Relaxed crystal structures

In4As3Se (I-42m), relaxed in r2SCAN+rVV10:
{"group": "I-42m", "cell": {"a": 6.181, "c": 12.36}, "sites": [["In", "8i", 0.2431, 0.2431, 0.1281], ["As", "2a", 0, 0, 0], ["As", "4d", 0, 0.5, 0.25], ["Se", "2b", 0, 0, 0.5]]}

In4ON3 (I-42m), relaxed in r2SCAN+rVV10:
{"group": "I-42m", "cell": {"a": 5.018, "c": 10.066}, "sites": [["In", "8i", 0.245, 0.245, 0.127], ["N", "2a", 0, 0, 0], ["N", "4d", 0, 0.5, 0.25], ["O", "2b", 0, 0, 0.5]]}

In4GeAs3 (I-42m), relaxed in r2SCAN+rVV10:
{"group": "I-42m", "cell": {"a": 6.067, "c": 12.289}, "sites": [["In", "8i", 0.2523, 0.2523, 0.1241], ["As", "2a", 0, 0, 0], ["As", "4d", 0, 0.5, 0.25], ["Ge", "2b", 0, 0, 0.5]]}

Rh3AgIn4 (Im-3m), relaxed in r2SCAN+rVV10:
{"group": "Im-3m", "cell": {"a": 6.465}, "sites": [["In", "8c", 0.25, 0.25, 0.25], ["Rh", "6b", 0, 0.5, 0.5], ["Ag", "2a", 0, 0, 0]]}

MgPd3In4 (Im-3m), relaxed in r2SCAN+rVV10:
{"group": "Im-3m", "cell": {"a": 6.609}, "sites": [["In", "8c", 0.25, 0.25, 0.25], ["Pd", "6b", 0, 0.5, 0.5], ["Mg", "2a", 0, 0, 0]]}

Pd3ZnIn4 (Im-3m), relaxed in r2SCAN+rVV10:
{"group": "Im-3m", "cell": {"a": 6.543}, "sites": [["In", "8c", 0.25, 0.25, 0.25], ["Pd", "6b", 0, 0.5, 0.5], ["Zn", "2a", 0, 0, 0]]}

Ni3PdIn4 (P-6m2), relaxed in r2SCAN+rVV10:
{"group": "P-6m2", "cell": {"a": 10.602, "c": 4.346}, "sites": [["Pd", "3j", 0.0887, 0.9113, 0], ["Ni", "3j", 0.584, 0.416, 0], ["Ni", "6l", 0.5765, 0.9168, 0], ["In", "1c", "1/3", "2/3", 0], ["In", "3j", 0.8291, 0.1709, 0], ["In", "1b", 0, 0, 0.5], ["In", "3k", 0.5032, 0.4968, 0.5], ["In", "1f", "2/3", "1/3", 0.5], ["In", "3k", 0.177, 0.823, 0.5]]}

RuRh3In4 (Im-3m), relaxed in r2SCAN+rVV10:
{"group": "Im-3m", "cell": {"a": 6.377}, "sites": [["In", "8c", 0.25, 0.25, 0.25], ["Rh", "6b", 0, 0.5, 0.5], ["Ru", "2a", 0, 0, 0]]}

RuIr3In4 (Im-3m), relaxed in r2SCAN+rVV10:
{"group": "Im-3m", "cell": {"a": 6.407}, "sites": [["In", "8c", 0.25, 0.25, 0.25], ["Ir", "6b", 0, 0.5, 0.5], ["Ru", "2a", 0, 0, 0]]}

OsRh3In4 (Im-3m), relaxed in r2SCAN+rVV10:
{"group": "Im-3m", "cell": {"a": 6.387}, "sites": [["In", "8c", 0.25, 0.25, 0.25], ["Rh", "6b", 0, 0.5, 0.5], ["Os", "2a", 0, 0, 0]]}

RuRh3In4 (P4/mmm), relaxed in r2SCAN+rVV10:
{"group": "P4/mmm", "cell": {"a": 4.505, "c": 6.386}, "sites": [["Ru", "1a", 0, 0, 0], ["Rh", "1b", 0, 0, 0.5], ["Rh", "1c", 0.5, 0.5, 0], ["Rh", "1d", 0.5, 0.5, 0.5], ["In", "4i", 0, 0.5, 0.2487]]}

Ru3PdIn4 (Im-3m), relaxed in r2SCAN+rVV10:
{"group": "Im-3m", "cell": {"a": 6.402}, "sites": [["In", "8c", 0.25, 0.25, 0.25], ["Ru", "6b", 0, 0.5, 0.5], ["Pd", "2a", 0, 0, 0]]}

RuRh3In4 (R3), relaxed in r2SCAN+rVV10:
{"group": "R3", "cell": {"a": 7.275, "c": 8.833}, "sites": [["Ru", "3a", 0, 0, 0.145], ["Rh", "9b", 0.3625, 0.4271, 0.2822], ["In", "3a", 0, 0, 0.8383], ["In", "9b", 0.2923, 0.897, 0.0506]]}

RuRh3In4 (Cmmm), relaxed in r2SCAN+rVV10:
{"group": "Cmmm", "cell": {"a": 9.003, "b": 6.392, "c": 4.505}, "sites": [["Ru", "2a", 0, 0, 0], ["Rh", "2b", 0.5, 0, 0], ["Rh", "4h", 0.2504, 0, 0.5], ["In", "4j", 0, 0.2492, 0.5], ["In", "4e", 0.25, 0.25, 0]]}
